Relaxed crystal structures

Li2Cu5Si4O14 (P-1), relaxed in HSE06:
{"group": "P-1", "cell": {"a": 5.499, "b": 7.525, "c": 7.85, "alpha": 115.67, "beta": 89.26, "gamma": 107.17}, "sites": [["Li", "2i", 0.233, 0.1096, 0.4533], ["Cu", "1a", 0, 0, 0], ["Cu", "2i", 0.0806, 0.3853, 0.8162], ["Cu", "2i", 0.3331, 0.4238, 0.2858], ["Si", "2i", 0.1986, 0.7872, 0.5964], ["Si", "2i", 0.4936, 0.2297, 0.8581], ["O", "2i", 0.0296, 0.187, 0.2655], ["O", "2i", 0.1001, 0.823, 0.4236], ["O", "2i", 0.2127, 0.6455, 0.043], ["O", "2i", 0.2914, 0.5891, 0.5422], ["O", "2i", 0.3014, 0.2276, 0.0168], ["O", "2i", 0.4081, 0.3371, 0.7358], ["O", "2i", 0.4617, 0.9872, 0.7141]]}
